Relaxed structures from a DFT study of Sc substituting for Al at the Σ11 (113)[1-10] symmetric tilt grain boundary in L12 Al3Sc

They can include metastable forms and reference structures, such as a clean host or a free molecule. Learned potentials proposed many of the starting structures, and made any amorphous part.

A bicrystal and its third vector (Al131Sc45), relaxed in r2SCAN:
176
Lattice="11.5587 0 -0.0003 -2.8897 9.5839 0.0001 -0.0006 0 27.7397" pbc="T T T"
Al 4.334 4.715 -0.001
Al 10.113 4.711 -0.001
Sc 1.444 4.841 0
Sc 7.225 4.84 -0.001
Al 0.032 9.573 0
Al 2.859 9.571 0
Al 5.812 9.574 -0.001
Al 8.636 9.571 -0.001
Al -0.009 2.579 1.354
Al 2.898 2.58 1.352
Al 5.77 2.579 1.353
Al 8.678 2.578 1.353
Al 1.444 7.41 1.385
Al 7.224 7.411 1.386
Sc -1.445 7.402 1.471
Sc 4.334 7.402 1.471
Sc 4.334 0.419 2.613
Sc 10.112 0.418 2.615
Al 1.444 0.471 2.558
Al 7.224 0.471 2.558
Al 0.01 5.196 2.554
Al 2.878 5.196 2.553
Al 5.789 5.196 2.553
Al 8.658 5.196 2.554
Sc 1.445 3.054 3.837
Al 4.335 3.055 3.809
Sc 7.224 3.053 3.834
Al 10.114 3.055 3.81
Al 5.78 7.849 3.852
Al 8.668 7.85 3.851
Al -0.001 7.85 3.852
Al 2.888 7.851 3.851
Sc -1.446 5.666 5.042
Sc 4.333 5.666 5.04
Al 7.223 5.668 5.049
Al 0.003 0.878 5.07
Al 2.887 0.879 5.068
Al 5.782 0.878 5.069
Al 8.667 0.879 5.07
Al 1.444 5.67 5.05
Al 0 3.496 6.305
Al 2.887 3.5 6.309
Al 5.778 3.495 6.304
Al 8.668 3.495 6.305
Al -1.444 8.276 6.311
Sc 1.444 8.285 6.304
Al 4.332 8.276 6.314
Sc 7.221 8.282 6.306
Sc 1.444 1.31 7.539
Al 4.333 1.319 7.53
Sc 7.223 1.307 7.54
Al 10.114 1.316 7.529
Al 0.002 6.094 7.537
Al 2.886 6.096 7.541
Al 5.777 6.092 7.534
Al 8.668 6.09 7.535
Al 1.443 3.927 8.795
Sc 4.332 3.93 8.805
Al 7.222 3.922 8.792
Sc 10.115 3.918 8.8
Al 0.008 8.716 8.763
Al 2.882 8.717 8.779
Al 5.777 8.71 8.773
Al 8.657 8.711 8.769
Al 0.007 1.75 9.994
Al 5.776 1.746 9.999
Al 8.669 1.731 9.992
Al 2.889 1.758 10.001
Al -1.449 6.518 10.018
Sc 1.438 6.547 10.024
Al 4.327 6.54 10.034
Sc 7.214 6.527 9.989
Sc -1.42 9.16 11.189
Sc 4.326 9.174 11.233
Al 0.008 4.394 11.297
Al 2.867 4.401 11.302
Al 5.786 4.402 11.294
Al 8.653 4.391 11.29
Al 1.457 9.136 11.299
Al 7.235 9.125 11.268
Sc 4.347 2.215 12.387
Sc 10.09 2.2 12.38
Al 1.443 2.166 12.475
Al 7.205 2.181 12.469
Al 8.709 6.93 12.459
Al -0.028 7.029 12.514
Al 2.9 7.023 12.511
Al 5.779 7.027 12.506
Al 5.813 0.023 13.869
Al 2.913 0.07 13.869
Al 8.6 0.079 13.869
Sc 7.213 4.732 13.869
Sc 1.434 4.78 13.869
Al -1.449 4.852 13.87
Al 4.33 4.9 13.869
Sc 8.683 9.459 13.869
Al -0.028 7.029 15.225
Al 2.9 7.023 15.227
Al 5.779 7.027 15.233
Al 1.441 2.166 15.263
Al 7.203 2.181 15.269
Al 8.708 6.93 15.279
Sc 4.345 2.215 15.351
Sc 10.088 2.2 15.358
Al 0.007 4.394 16.442
Al 2.866 4.401 16.436
Al 5.785 4.402 16.444
Al 8.652 4.391 16.448
Al 1.456 9.136 16.44
Al 7.234 9.125 16.47
Sc 4.326 9.174 16.506
Sc -1.42 9.16 16.55
Al 0.006 1.75 17.745
Al 5.776 1.746 17.739
Al 8.668 1.731 17.747
Al 2.889 1.758 17.737
Al -1.449 6.518 17.721
Sc 1.438 6.547 17.715
Al 4.327 6.54 17.704
Sc 7.214 6.527 17.75
Al 1.442 3.927 18.943
Sc 4.331 3.93 18.933
Al 7.221 3.922 18.947
Sc 10.115 3.918 18.938
Al 0.007 8.715 18.976
Al 2.882 8.717 18.96
Al 5.776 8.71 18.965
Al 8.657 8.711 18.97
Sc 1.443 1.31 20.2
Al 4.333 1.319 20.209
Sc 7.223 1.307 20.199
Al 10.113 1.316 20.21
Al 0.001 6.093 20.202
Al 2.885 6.096 20.198
Al 5.777 6.092 20.204
Al 8.667 6.09 20.204
Al -0.001 3.496 21.434
Al 2.886 3.5 21.429
Al 5.778 3.495 21.434
Al 8.667 3.495 21.433
Al -1.445 8.275 21.428
Sc 1.443 8.285 21.435
Al 4.332 8.276 21.425
Sc 7.221 8.282 21.432
Al 0.002 0.878 22.669
Al 2.886 0.879 22.671
Al 5.781 0.878 22.67
Al 8.666 0.879 22.669
Sc -1.446 5.666 22.697
Al 1.443 5.67 22.689
Sc 4.332 5.666 22.698
Al 7.222 5.668 22.689
Sc 1.444 3.054 23.902
Al 4.334 3.055 23.929
Sc 7.223 3.053 23.904
Al 10.113 3.055 23.928
Al 5.779 7.849 23.887
Al 8.667 7.85 23.887
Al -0.002 7.85 23.887
Al 2.888 7.851 23.887
Sc 4.333 0.419 25.125
Sc 10.112 0.418 25.123
Al 1.443 0.471 25.18
Al 7.223 0.471 25.18
Al 0.009 5.196 25.185
Al 2.877 5.196 25.186
Al 5.788 5.196 25.185
Al 8.657 5.196 25.184
Sc -1.446 7.402 26.268
Sc 4.333 7.402 26.268
Al -0.01 2.579 26.385
Al 2.897 2.58 26.386
Al 5.769 2.579 26.385
Al 8.677 2.578 26.385
Al 1.443 7.41 26.354
Al 7.223 7.411 26.353

A bicrystal and its third vector (Al65Sc23), relaxed in r2SCAN:
88
Lattice="5.7793 0 0 2.8897 9.5839 0 0.0001 -0.0001 27.7857" pbc="T T T"
Al 4.336 4.702 0.001
Sc 7.226 4.835 0.001
Al 5.814 9.567 0.001
Al 8.639 9.565 0.001
Al 2.901 2.575 1.355
Al 5.772 2.575 1.355
Al 7.225 7.405 1.388
Sc 4.334 7.398 1.472
Sc 4.335 0.414 2.614
Al 1.446 0.467 2.562
Al 2.882 5.19 2.555
Al 5.789 5.191 2.554
Sc 1.447 3.048 3.837
Al 4.336 3.049 3.813
Al 2.887 7.846 3.854
Al 5.781 7.846 3.854
Sc 4.334 5.661 5.044
Al 2.888 0.876 5.069
Al 5.783 0.875 5.07
Al 7.224 5.664 5.05
Al 2.889 3.492 6.309
Al 5.78 3.49 6.302
Al 4.335 8.273 6.313
Sc 7.222 8.279 6.306
Sc 1.445 1.306 7.54
Al 4.336 1.315 7.525
Al 2.888 6.089 7.539
Al 5.781 6.087 7.535
Al 1.444 3.921 8.794
Sc 4.337 3.919 8.803
Al 2.875 8.709 8.773
Al 5.783 8.708 8.761
Al 2.893 1.74 9.999
Al 5.788 1.751 9.998
Al 4.326 6.521 10.015
Sc 7.211 6.533 10.004
Sc 4.353 9.157 11.191
Al 2.865 4.393 11.301
Al 5.785 4.401 11.302
Al 7.247 9.136 11.282
Sc 4.331 2.22 12.39
Al 1.428 2.166 12.479
Al 2.942 6.934 12.475
Al 5.766 7.043 12.53
Al 2.871 0.119 13.894
Sc 7.209 4.764 13.894
Al 4.335 4.869 13.894
Sc 2.906 9.463 13.894
Al 1.428 2.166 15.31
Al 2.942 6.934 15.314
Al 5.766 7.043 15.259
Sc 4.331 2.22 15.399
Al 2.866 4.393 16.488
Al 5.785 4.401 16.486
Al 7.248 9.136 16.507
Sc 4.353 9.157 16.597
Al 2.893 1.74 17.79
Al 5.788 1.751 17.791
Al 4.326 6.521 17.774
Sc 7.211 6.533 17.784
Al 1.444 3.921 18.994
Sc 4.337 3.919 18.985
Al 2.875 8.709 19.016
Al 5.783 8.707 19.027
Sc 1.445 1.306 20.249
Al 2.888 6.089 20.249
Al 4.336 1.315 20.263
Al 5.781 6.087 20.253
Al 2.889 3.491 21.48
Al 5.78 3.49 21.486
Al 4.335 8.273 21.475
Sc 7.222 8.278 21.483
Al 2.889 0.876 22.719
Al 5.784 0.875 22.718
Sc 4.335 5.66 22.745
Al 7.224 5.664 22.738
Al 2.888 7.846 23.935
Al 5.781 7.846 23.934
Sc 1.448 3.048 23.951
Al 4.337 3.048 23.975
Sc 4.336 0.414 25.174
Al 1.446 0.467 25.226
Al 2.882 5.19 25.233
Al 5.789 5.191 25.234
Sc 4.335 7.398 26.316
Al 2.902 2.575 26.433
Al 5.772 2.575 26.433
Al 7.225 7.405 26.4
